Relaxed surfaces of Tb5NiS4 (C2/m)

Miller indices refer to the conventional cell with roughly a = 13.3 Å, b = 3.9 Å, c = 9.8 Å, beta = 120.0°. A slab's termination, or an adsorbate's site, needn't be the most stable one. Unless it was free, the lattice is the bulk crystal's, which may come from another functional.

A (101) slab (3 Ni, 12 S and 15 Tb atoms), relaxed in RPBE:
30
Lattice="3.9105 0 0 0 20.2449 0 0 0 21.1772" pbc="T T F"
S 0 8.177 7.648
S 0 16.101 7.598
S 0 20.208 7.559
Ni 0 4.07 7.707
S 0 12.141 7.746
Tb 1.955 2.097 7.777
Tb 1.955 6.022 7.802
Tb 1.955 18.184 7.918
Tb 1.955 10.124 8.029
Tb 1.955 14.161 8.023
S 1.955 1.989 10.507
Tb 0 4.032 10.469
S 1.955 6.087 10.509
Tb 0 20.144 10.536
Tb 0 8.087 10.589
Tb 0 16.276 10.642
Ni 1.955 18.21 10.589
S 1.955 10.088 10.668
Tb 0 12.142 10.708
S 1.955 14.185 10.67
Tb 1.955 6.051 13.148
Tb 1.955 2.014 13.154
Tb 1.955 18.236 13.259
S 0 4.033 13.432
Tb 1.955 10.153 13.376
Tb 1.955 14.077 13.4
S 0 7.997 13.529
Ni 0 12.104 13.47
S 0 0.074 13.579
S 0 16.211 13.619

A (101) slab with N added as an adsorbate (1 N, 6 Ni, 24 S and 30 Tb atoms), relaxed in RPBE with the first 40 atoms held:
61
Lattice="7.821 0 0 0 20.2449 0 0 0 21.1772" pbc="T T F"
S 0 16.101 6.348
S 3.911 16.101 6.348
S 0 20.208 6.309
S 3.911 20.208 6.309
S 0 8.177 6.398
S 3.911 8.177 6.398
Tb 1.955 2.097 6.527
Tb 5.866 2.097 6.527
Ni 0 4.07 6.457
Ni 3.911 4.07 6.457
S 0 12.141 6.496
S 3.911 12.141 6.496
Tb 1.955 6.022 6.552
Tb 5.866 6.022 6.552
Tb 1.955 18.184 6.668
Tb 5.866 18.184 6.668
Tb 1.955 10.124 6.779
Tb 5.866 10.124 6.779
Tb 1.955 14.161 6.773
Tb 5.866 14.161 6.773
Tb 0 4.032 9.219
Tb 3.911 4.032 9.219
S 1.955 1.989 9.257
S 5.866 1.989 9.257
S 1.955 6.087 9.259
S 5.866 6.087 9.259
Tb 0 8.087 9.339
Tb 3.911 8.087 9.339
Ni 1.955 18.21 9.339
Ni 5.866 18.21 9.339
Tb 0 20.144 9.286
Tb 3.911 20.144 9.286
S 1.955 10.088 9.418
S 5.866 10.088 9.418
S 1.955 14.185 9.42
S 5.866 14.185 9.42
Tb 0 16.276 9.392
Tb 3.911 16.276 9.392
Tb 0 12.142 9.458
Tb 3.911 12.142 9.458
Tb 1.955 2.014 11.904
Tb 5.866 2.011 11.905
Tb 1.955 6.029 11.895
Tb 5.866 6.032 11.901
Tb 1.955 18.267 12.011
Tb 5.866 18.261 12.015
Tb 1.955 9.944 12.147
Tb 5.866 10.279 12.109
Tb 5.866 13.985 12.129
S 0 4.024 12.185
S 3.911 4.024 12.185
Ni 0.155 12.122 12.228
Ni 3.756 12.122 12.228
Tb 1.955 14.323 12.167
S 0 0.086 12.333
S 3.91 0.086 12.333
S 3.94 7.972 12.279
S 7.791 7.972 12.279
S 3.946 16.255 12.398
S 7.786 16.254 12.398
N 1.955 12.128 12.748

A (101) slab with N added as an adsorbate (1 N, 6 Ni, 24 S and 30 Tb atoms), relaxed in RPBE with the first 40 atoms held:
61
Lattice="7.821 0 0 0 20.2449 0 0 0 21.1772" pbc="T T F"
S 0 16.101 6.348
S 3.911 16.101 6.348
S 0 20.208 6.309
S 3.911 20.208 6.309
S 0 8.177 6.398
S 3.911 8.177 6.398
Tb 1.955 2.097 6.527
Tb 5.866 2.097 6.527
Ni 0 4.07 6.457
Ni 3.911 4.07 6.457
S 0 12.141 6.496
S 3.911 12.141 6.496
Tb 1.955 6.022 6.552
Tb 5.866 6.022 6.552
Tb 1.955 18.184 6.668
Tb 5.866 18.184 6.668
Tb 1.955 10.124 6.779
Tb 5.866 10.124 6.779
Tb 1.955 14.161 6.773
Tb 5.866 14.161 6.773
Tb 0 4.032 9.219
Tb 3.911 4.032 9.219
S 1.955 1.989 9.257
S 5.866 1.989 9.257
S 1.955 6.087 9.259
S 5.866 6.087 9.259
Tb 0 8.087 9.339
Tb 3.911 8.087 9.339
Ni 1.955 18.21 9.339
Ni 5.866 18.21 9.339
Tb 0 20.144 9.286
Tb 3.911 20.144 9.286
S 1.955 10.088 9.418
S 5.866 10.088 9.418
S 1.955 14.185 9.42
S 5.866 14.185 9.42
Tb 0 16.276 9.392
Tb 3.911 16.276 9.392
Tb 0 12.142 9.458
Tb 3.911 12.142 9.458
Tb 1.941 2.011 11.907
Tb 5.85 2.011 11.905
Tb 1.921 6.006 11.898
Tb 5.85 6.021 11.893
N 0.705 12.136 11.891
Tb 1.931 18.284 12.012
Tb 5.843 18.282 12.007
Tb 5.742 9.807 12.091
Tb 1.905 10.3 12.09
Ni 4.255 12.122 12.128
Tb 1.907 13.977 12.106
Tb 5.745 14.469 12.114
S 3.896 4.019 12.185
S 7.799 4.017 12.188
S 3.894 0.091 12.329
S 7.805 0.088 12.338
S 3.825 7.913 12.31
S 0.017 8.007 12.267
Ni 6.807 12.124 12.36
S 0.028 16.215 12.363
S 3.826 16.316 12.472

A (31-2) slab (3 Ni, 12 S and 15 Tb atoms), relaxed in RPBE:
30
Lattice="8.9097 0 0 -0.0443 8.9484 0 0 0 21.1535" pbc="T T F"
S 5.429 1.805 7.609
S 7.164 5.428 7.622
S 0.071 8.914 7.619
S 3.643 7.222 7.661
Ni 1.886 3.61 7.824
Tb 2.766 0.946 7.885
Tb 4.485 4.504 7.907
Tb 0.983 6.265 7.897
Tb 6.31 8.074 7.932
Tb 8.13 2.725 7.956
Tb 1.841 3.597 10.537
Tb 0.16 0.099 10.572
S 2.903 0.926 10.566
Tb 5.636 1.882 10.616
Ni 8.193 2.74 10.577
S 4.574 4.554 10.588
Tb 7.317 5.381 10.582
S 1.053 6.392 10.58
Tb 3.716 7.214 10.577
S 6.379 8.036 10.574
Tb 2.993 0.975 13.246
Tb 8.257 2.754 13.198
Tb 1.123 6.354 13.221
Ni 5.591 1.87 13.33
Tb 4.712 4.533 13.269
Tb 6.45 8.163 13.256
S 0.313 0.052 13.532
S 2.048 3.675 13.545
S 7.362 5.514 13.534
S 3.79 7.206 13.492

A (31-2) slab with N added as an adsorbate (1 N, 3 Ni, 12 S and 15 Tb atoms), relaxed in RPBE with the first 20 atoms held:
31
Lattice="8.9097 0 0 -0.0443 8.9484 0 0 0 21.1535" pbc="T T F"
S 5.429 1.805 6.359
S 7.164 5.428 6.372
S 3.643 7.222 6.411
S 0.071 8.914 6.369
Tb 2.766 0.946 6.635
Ni 1.886 3.61 6.574
Tb 0.983 6.265 6.647
Tb 8.13 2.725 6.706
Tb 4.485 4.504 6.657
Tb 6.31 8.074 6.682
Tb 0.16 0.099 9.322
S 2.903 0.926 9.316
Ni 8.193 2.74 9.327
Tb 1.841 3.597 9.287
S 4.574 4.554 9.338
Tb 7.317 5.381 9.332
S 1.053 6.392 9.33
Tb 3.716 7.214 9.327
S 6.379 8.036 9.324
Tb 5.636 1.882 9.366
Ni 5.773 2.092 12.035
Tb 8.356 2.758 11.96
Tb 4.76 4.508 12.008
Tb 1.057 6.29 11.959
Tb 3.057 0.87 12.101
S 3.692 7.059 12.144
Tb 6.351 8.147 12.111
S 0.278 0.008 12.292
S 2.109 3.652 12.306
S 7.365 5.49 12.378
N 5.085 0.774 12.962
